Relaxed structures from a DFT study of As on P's site at the In core of the 90° Shockley partial in InP (F-43m)

They can include metastable forms and reference structures, such as a clean host or a free molecule. Learned potentials proposed many of the starting structures, and made any amorphous part.

The defect in the dipole's cell (AsIn288P287, charge +2), relaxed in r2SCAN:
576
Lattice="20.4103 -20.5032 0.021 22.9027 20.5032 -0.0398 0 0 16.707" pbc="T T T"
In 25.906 -13.224 0.007
P 11.416 -10.68 0.012
P 25.877 -10.673 0.007
In 21.087 -9.826 0.004
In 28.273 -9.821 0.006
P 21.129 -7.264 0.008
P 28.297 -7.267 0.01
In 16.314 -6.391 0.011
In 23.54 -6.405 0.007
In 30.694 -6.424 0.028
P 30.774 -3.86 0.012
P 37.688 -3.92 -0.003
P 16.443 -3.826 0.028
P 23.684 -3.843 0.004
In 18.904 -2.993 0.018
In 26.093 -2.963 -0.004
P 3.513 -0.457 0.008
P 19.34 -0.455 0.018
In 21.757 0.441 -0.006
P 36.884 2.937 -0.012
P 22.071 2.987 -0.001
In 17.393 3.915 -0.002
In 24.493 3.863 -0.007
P 24.598 6.416 -0.004
P 31.885 6.352 0.034
P 17.442 6.452 0.009
In 34.309 7.24 -0.014
In 19.838 7.289 -0.002
In 27.021 7.257 -0.001
P 12.645 9.816 -0.012
P 19.836 9.837 0.005
P 27.048 9.817 -0.01
In 15.041 10.649 0.034
In 22.232 10.693 -0.011
In 29.468 10.666 0.001
P 22.169 13.248 -0.02
P 29.43 13.23 -0.027
In 17.388 14.038 -0.005
In 24.572 14.095 -0.032
In 31.87 3.774 0.11
P 15.001 13.192 0.09
In 14.539 0.616 0.217
In 33.178 -3.08 0.289
P 33.932 -0.61 0.898
In 11.997 0.67 1.387
P 36.006 -0.624 1.737
P 12.666 -3.655 2.003
P 30.045 -0.499 2.008
In 25.381 0.442 1.998
In 40.856 0.451 2.031
P 11.459 3.109 1.975
In 6.804 3.843 2.034
In 13.804 4.024 1.992
In 9.072 7.274 2.045
In 23.219 17.513 2.038
P 22.856 20.062 2.034
P 17.633 -17.504 2.082
In 20.043 -16.647 2.085
P 19.916 -14.094 2.088
P 27.105 -14.109 2.08
In 15.029 -13.267 2.093
In 22.321 -13.243 2.087
P 15.031 -10.684 2.093
P 22.285 -10.687 2.089
P 29.45 -10.689 2.089
In 31.853 -9.887 2.092
In 10.211 -9.791 2.103
In 17.459 -9.826 2.095
In 24.684 -9.829 2.092
P 31.838 -7.352 2.097
P 17.507 -7.255 2.104
P 24.716 -7.274 2.092
P 10.216 -7.204 2.087
In 19.937 -6.411 2.1
In 27.113 -6.423 2.092
In 12.637 -6.27 2.053
P 5.167 -3.862 2.077
P 27.219 -3.866 2.081
P 20.086 -3.847 2.108
In 36.509 -3.136 2.101
In 7.583 -3.01 2.075
In 15.216 -2.967 2.107
In 22.516 -2.974 2.088
In 29.615 -3.039 2.097
P 7.158 -0.467 2.087
P 15.851 -0.452 2.148
P 22.933 -0.433 2.072
In 4.723 0.419 2.074
In 18.274 0.439 2.128
P 4.422 2.97 2.06
P 18.502 2.993 2.096
P 25.707 2.987 2.068
In 35.548 3.717 2.075
In 28.165 3.817 2.073
In 20.908 3.859 2.09
P 35.509 6.314 2.063
P 21.002 6.413 2.09
P 28.241 6.383 2.081
P 13.851 6.535 2.08
In 30.676 7.223 2.127
In 16.263 7.304 2.091
In 23.406 7.276 2.085
P 16.248 9.839 2.118
P 23.425 9.832 2.081
P 30.699 9.804 2.089
In 18.642 10.682 2.094
In 25.835 10.678 2.075
P 18.582 13.229 2.094
P 25.784 13.238 2.061
In 20.969 14.094 2.073
In 28.196 14.083 2.057
P 20.833 16.648 2.052
In 34.218 -6.528 2.225
P 33.036 2.881 2.249
P 34.159 -3.992 2.411
In 32.349 0.415 2.649
As 11.072 -0.325 3.816
P 39.57 -0.432 4.048
In 28.824 0.426 4.04
In 37.087 0.43 3.986
In 11.336 -2.956 4.112
P 26.438 -0.443 4.136
In 1.152 0.434 4.143
In 8.412 0.463 4.083
P 7.995 2.994 4.132
P 36.856 2.973 4.144
P 14.93 3.155 4.134
In 39.295 3.841 4.123
In 10.336 3.931 4.092
P 10.276 6.465 4.139
P 29.442 13.244 4.148
P 24.43 16.645 4.132
In 19.635 17.532 4.129
P 21.248 -17.519 4.169
In 23.646 -16.663 4.168
P 16.278 -14.101 4.175
P 23.516 -14.112 4.174
In 25.909 -13.261 4.167
In 18.698 -13.246 4.174
P 11.415 -10.69 4.188
P 18.673 -10.685 4.177
P 25.857 -10.711 4.176
In 28.249 -9.871 4.176
In 13.823 -9.772 4.169
In 21.088 -9.835 4.177
P 21.134 -7.275 4.18
P 28.243 -7.332 4.18
P 13.845 -7.178 4.15
In 30.653 -6.587 4.192
In 8.956 -6.381 4.178
In 16.3 -6.381 4.19
In 23.54 -6.41 4.177
P 30.633 -4.066 4.169
P 23.677 -3.853 4.174
P 37.7 -3.894 4.203
P 8.891 -3.809 4.166
P 16.419 -3.808 4.205
In 3.929 -3.01 4.168
In 18.894 -2.973 4.19
In 26.084 -2.989 4.167
P 3.565 -0.461 4.155
In 21.782 0.438 4.188
In 15.047 0.666 4.22
P 29.357 2.943 4.184
P 22.081 2.985 4.174
In 24.504 3.85 4.159
In 17.377 3.915 4.175
P 31.879 6.344 4.24
P 24.606 6.409 4.167
P 17.423 6.453 4.189
In 34.309 7.225 4.158
In 12.659 7.318 4.174
In 19.829 7.281 4.179
In 27.026 7.257 4.166
P 12.639 9.848 4.181
P 19.832 9.829 4.18
P 27.053 9.82 4.162
In 15.051 10.635 4.217
In 22.229 10.687 4.171
In 29.473 10.674 4.17
P 22.169 13.242 4.161
In 17.391 14.056 4.189
In 24.57 14.09 4.151
P 19.333 -0.434 4.256
In 31.852 3.766 4.331
P 15.021 13.169 4.268
In 32.919 -3.12 4.49
P 32.245 -0.632 5.129
P 30.167 -0.632 5.952
P 36.121 -0.497 6.13
In 40.826 0.439 6.136
In 12.639 -6.303 6.248
P 12.667 -3.691 6.219
In 29.575 -3.125 6.242
P 7.214 -0.434 6.179
In 4.768 0.421 6.208
In 11.424 0.659 6.184
P 4.433 2.97 6.227
P 11.489 3.153 6.242
In 28.13 3.848 6.246
In 6.808 3.854 6.225
P 35.558 6.402 6.249
In 9.074 7.284 6.23
P 25.792 13.239 6.24
In 20.972 14.104 6.247
In 28.205 14.087 6.239
P 20.833 16.661 6.22
In 23.221 17.524 6.218
P 22.861 20.074 6.176
P 17.613 -17.512 6.253
In 20.032 -16.659 6.254
P 19.907 -14.102 6.263
P 27.109 -14.1 6.253
In 22.314 -13.253 6.261
In 15.071 -13.222 6.263
P 15.047 -10.652 6.252
P 22.276 -10.695 6.267
P 29.452 -10.679 6.266
In 31.851 -9.861 6.297
In 10.212 -9.798 6.28
In 17.474 -9.817 6.264
In 24.675 -9.837 6.26
P 17.52 -7.253 6.264
P 24.702 -7.283 6.268
P 31.839 -7.326 6.305
P 10.212 -7.211 6.27
In 27.102 -6.451 6.27
In 19.947 -6.411 6.266
P 5.184 -3.854 6.259
P 20.094 -3.852 6.265
P 27.182 -3.898 6.267
In 7.596 -2.985 6.255
In 22.522 -2.983 6.265
In 36.502 -3.042 6.274
In 15.19 -2.929 6.278
P 22.94 -0.443 6.269
In 18.116 0.456 6.332
In 25.352 0.457 6.251
P 18.482 2.998 6.27
P 25.687 2.999 6.258
In 35.642 3.842 6.274
In 20.904 3.851 6.26
In 13.893 3.972 6.308
P 21.002 6.409 6.266
P 28.229 6.405 6.263
P 13.852 6.496 6.262
In 30.662 7.249 6.306
In 16.258 7.297 6.292
In 23.409 7.27 6.256
P 16.247 9.833 6.307
P 23.43 9.829 6.258
P 30.693 9.821 6.267
In 18.645 10.672 6.272
In 25.841 10.677 6.252
P 18.592 13.218 6.268
In 34.231 -6.517 6.372
P 15.569 -0.361 6.439
P 33.222 2.94 6.429
P 34.184 -3.976 6.487
In 33.842 0.466 6.819
P 10.581 -0.493 8.232
In 29.122 0.433 8.194
In 37.362 0.407 8.162
P 21.247 -17.521 8.336
In 23.644 -16.664 8.334
P 23.524 -14.106 8.343
In 25.907 -13.219 8.328
P 25.877 -10.668 8.344
In 13.835 -9.798 8.345
In 28.273 -9.816 8.349
P 13.873 -7.219 8.315
In 16.314 -6.389 8.347
P 16.443 -3.823 8.333
In 11.283 -2.994 8.29
In 26.092 -2.962 8.348
P 3.626 -0.429 8.329
P 26.631 -0.435 8.266
P 39.75 -0.448 8.266
In 1.169 0.43 8.306
In 21.758 0.444 8.333
P 36.885 2.939 8.34
P 7.961 3.004 8.324
P 29.391 2.972 8.313
In 24.494 3.865 8.345
In 39.299 3.856 8.315
P 10.265 6.479 8.324
In 34.308 7.239 8.344
P 27.049 9.822 8.346
In 22.241 10.704 8.347
P 29.432 13.236 8.334
P 22.181 13.26 8.337
In 24.585 14.108 8.33
P 24.453 16.667 8.308
In 19.637 17.501 8.316
P 16.282 -14.087 8.355
In 18.703 -13.236 8.354
P 11.415 -10.68 8.374
P 18.672 -10.674 8.357
In 21.087 -9.825 8.355
P 21.129 -7.263 8.361
P 28.297 -7.264 8.359
In 8.942 -6.398 8.363
In 23.541 -6.405 8.358
In 30.695 -6.423 8.381
P 30.774 -3.859 8.366
P 37.69 -3.917 8.351
P 8.85 -3.835 8.358
P 23.684 -3.843 8.357
In 3.958 -2.982 8.354
In 18.905 -2.992 8.35
P 19.339 -0.453 8.355
In 8.19 0.45 8.356
P 22.073 2.99 8.351
P 15.039 3.134 8.382
In 10.303 3.95 8.363
In 17.416 3.935 8.38
P 24.6 6.419 8.351
P 31.884 6.352 8.391
P 17.454 6.47 8.374
In 12.663 7.295 8.359
In 19.849 7.302 8.359
In 27.022 7.261 8.353
P 12.649 9.825 8.353
P 19.845 9.848 8.362
In 15.045 10.654 8.398
In 29.469 10.67 8.356
P 15.003 13.197 8.448
In 17.39 14.041 8.352
In 31.869 3.774 8.466
In 33.177 -3.079 8.643
In 14.529 0.644 8.622
P 33.93 -0.61 9.252
In 12.068 0.617 9.964
P 36.005 -0.621 10.089
P 12.755 -3.743 10.309
In 25.376 0.444 10.349
P 22.876 20.068 10.349
P 17.639 -17.501 10.43
In 20.051 -16.646 10.428
P 19.92 -14.092 10.437
P 27.087 -14.053 10.417
In 15.031 -13.263 10.445
In 22.326 -13.244 10.432
P 15.031 -10.68 10.441
P 22.285 -10.687 10.439
P 29.445 -10.66 10.439
In 17.458 -9.819 10.445
In 24.685 -9.83 10.437
P 24.714 -7.274 10.443
P 10.225 -7.192 10.45
In 19.933 -6.405 10.449
In 27.111 -6.421 10.442
In 12.666 -6.326 10.393
P 27.215 -3.863 10.435
P 5.22 -3.823 10.448
In 22.509 -2.973 10.438
In 15.273 -2.931 10.427
P 30.042 -0.498 10.363
P 22.928 -0.43 10.417
In 4.786 0.43 10.45
In 40.871 0.454 10.366
P 4.4 2.975 10.409
P 25.708 2.989 10.42
P 11.448 3.064 10.42
In 35.55 3.717 10.429
In 28.165 3.82 10.427
In 6.75 3.91 10.388
In 20.919 3.864 10.45
In 13.807 3.979 10.438
P 35.512 6.314 10.418
P 21.012 6.418 10.447
P 28.243 6.387 10.435
In 9.059 7.309 10.403
In 23.414 7.285 10.442
P 23.437 9.843 10.437
P 30.702 9.812 10.445
In 25.847 10.696 10.433
P 18.584 13.228 10.449
P 25.807 13.258 10.42
In 20.97 14.096 10.428
In 28.222 14.118 10.425
P 20.836 16.651 10.405
In 23.222 17.518 10.393
In 31.854 -9.876 10.455
In 10.211 -9.781 10.465
P 31.838 -7.343 10.453
P 17.501 -7.246 10.45
P 20.076 -3.84 10.453
In 36.509 -3.132 10.454
In 29.612 -3.037 10.45
In 7.64 -2.931 10.478
P 7.243 -0.384 10.547
P 15.908 -0.439 10.49
In 18.281 0.439 10.479
P 18.525 2.991 10.457
P 13.851 6.503 10.455
In 30.677 7.23 10.483
In 16.258 7.29 10.463
P 16.248 9.829 10.478
In 18.641 10.679 10.452
In 34.219 -6.524 10.582
P 33.037 2.882 10.603
P 34.159 -3.988 10.766
In 32.347 0.416 11.004
P 12.369 -0.454 12.273
In 37.094 0.432 12.334
P 39.578 -0.429 12.385
In 28.819 0.427 12.394
P 21.232 -17.517 12.521
In 23.628 -16.658 12.522
P 16.28 -14.096 12.528
P 23.509 -14.106 12.526
In 18.702 -13.242 12.525
In 25.898 -13.246 12.525
P 11.42 -10.689 12.542
P 18.672 -10.678 12.53
P 25.851 -10.698 12.53
In 28.241 -9.857 12.53
In 13.831 -9.777 12.527
In 21.089 -9.832 12.529
P 21.128 -7.27 12.533
P 28.24 -7.32 12.534
P 13.855 -7.19 12.515
In 30.651 -6.581 12.546
In 16.302 -6.367 12.542
In 23.537 -6.411 12.531
In 9.021 -6.258 12.537
P 30.632 -4.061 12.523
P 23.669 -3.852 12.528
P 9.056 -3.646 12.535
In 3.93 -2.997 12.522
In 18.889 -2.966 12.544
In 26.077 -2.99 12.521
In 11.623 -2.913 12.458
P 3.535 -0.453 12.483
P 26.431 -0.442 12.489
In 1.132 0.436 12.477
In 21.787 0.438 12.541
P 29.356 2.944 12.538
P 14.943 2.98 12.491
P 22.095 2.987 12.53
P 36.861 2.974 12.496
P 7.882 3.111 12.486
In 39.3 3.846 12.473
In 17.33 3.85 12.532
In 24.513 3.857 12.514
In 10.258 3.975 12.497
P 17.416 6.403 12.544
P 24.618 6.419 12.522
P 10.259 6.507 12.486
In 34.311 7.226 12.512
In 12.655 7.315 12.538
In 19.813 7.262 12.533
In 27.038 7.277 12.519
P 12.64 9.848 12.537
P 19.828 9.814 12.534
P 27.077 9.846 12.516
In 22.224 10.682 12.525
In 29.499 10.721 12.524
P 22.169 13.238 12.514
P 29.502 13.304 12.504
In 17.39 14.056 12.542
In 24.57 14.092 12.505
P 24.431 16.647 12.484
In 19.633 17.534 12.479
P 37.699 -3.893 12.555
P 16.419 -3.798 12.559
P 19.35 -0.433 12.606
In 14.75 0.412 12.586
P 31.88 6.346 12.593
In 15.05 10.634 12.573
P 15.022 13.169 12.622
In 8.367 0.595 12.671
In 31.852 3.767 12.685
In 32.918 -3.116 12.844
P 32.244 -0.63 13.484
In 10.836 0.603 13.974
P 30.165 -0.63 14.305
P 36.127 -0.494 14.481
In 40.815 0.439 14.484
P 11.44 3.041 14.533
P 22.844 20.072 14.517
P 17.608 -17.511 14.607
In 20.025 -16.656 14.611
P 19.906 -14.099 14.618
P 27.085 -14.067 14.626
In 22.315 -13.251 14.619
In 15.074 -13.218 14.62
P 22.276 -10.693 14.622
P 29.445 -10.661 14.62
P 15.047 -10.647 14.617
In 31.847 -9.855 14.646
In 10.213 -9.785 14.627
In 17.474 -9.809 14.62
In 24.677 -9.839 14.623
P 24.7 -7.284 14.624
P 10.225 -7.197 14.62
P 17.514 -7.245 14.623
In 27.1 -6.45 14.628
In 19.943 -6.405 14.624
In 12.658 -6.313 14.624
P 5.19 -3.858 14.599
P 27.18 -3.897 14.621
P 20.084 -3.846 14.627
P 12.726 -3.726 14.64
In 29.573 -3.123 14.597
In 22.515 -2.982 14.622
In 36.502 -3.041 14.627
In 7.595 -2.938 14.588
P 6.981 -0.446 14.573
P 22.936 -0.442 14.63
In 4.615 0.423 14.604
In 25.349 0.457 14.608
P 4.383 2.979 14.596
P 18.495 2.981 14.621
P 25.69 2.999 14.614
In 20.904 3.847 14.611
In 35.646 3.842 14.626
In 6.748 3.891 14.599
In 13.822 3.88 14.572
In 28.131 3.85 14.6
P 13.839 6.429 14.601
P 21.003 6.404 14.618
P 28.233 6.409 14.615
P 35.562 6.401 14.601
In 9.056 7.304 14.579
In 16.235 7.264 14.629
In 23.408 7.268 14.608
P 23.43 9.826 14.609
P 30.698 9.829 14.618
In 18.634 10.658 14.621
In 25.842 10.676 14.603
P 18.586 13.206 14.619
P 25.794 13.236 14.59
In 20.964 14.097 14.597
In 28.207 14.09 14.584
P 20.823 16.655 14.571
In 23.208 17.521 14.565
P 31.838 -7.321 14.657
In 34.23 -6.514 14.724
In 15.226 -2.92 14.667
In 18.121 0.441 14.681
In 30.664 7.255 14.657
P 16.239 9.808 14.657
P 34.185 -3.974 14.839
P 15.658 -0.383 14.813
P 33.224 2.941 14.781
In 33.846 0.466 15.17
P 10.554 -0.435 16.33
In 29.123 0.434 16.548
In 37.364 0.406 16.518
In 11.249 -2.901 16.616
P 26.632 -0.436 16.621
P 39.753 -0.448 16.623
In 8.165 0.392 16.637
P 7.947 2.965 16.65
In 10.279 3.934 16.599
P 21.229 -17.52 16.701
In 23.626 -16.659 16.707
P 16.282 -14.088 16.711
P 23.518 -14.103 16.709
In 18.702 -13.237 16.71
P 18.672 -10.674 16.711
In 13.833 -9.79 16.713
P 13.869 -7.208 16.706
In 8.94 -6.395 16.705
P 8.843 -3.837 16.683
In 3.933 -2.999 16.684
In 1.092 0.428 16.679
P 29.392 2.972 16.666
P 15.011 3.113 16.683
In 39.297 3.855 16.672
P 10.254 6.468 16.654
In 12.653 7.284 16.674
P 24.431 16.651 16.652
In 19.634 17.5 16.669
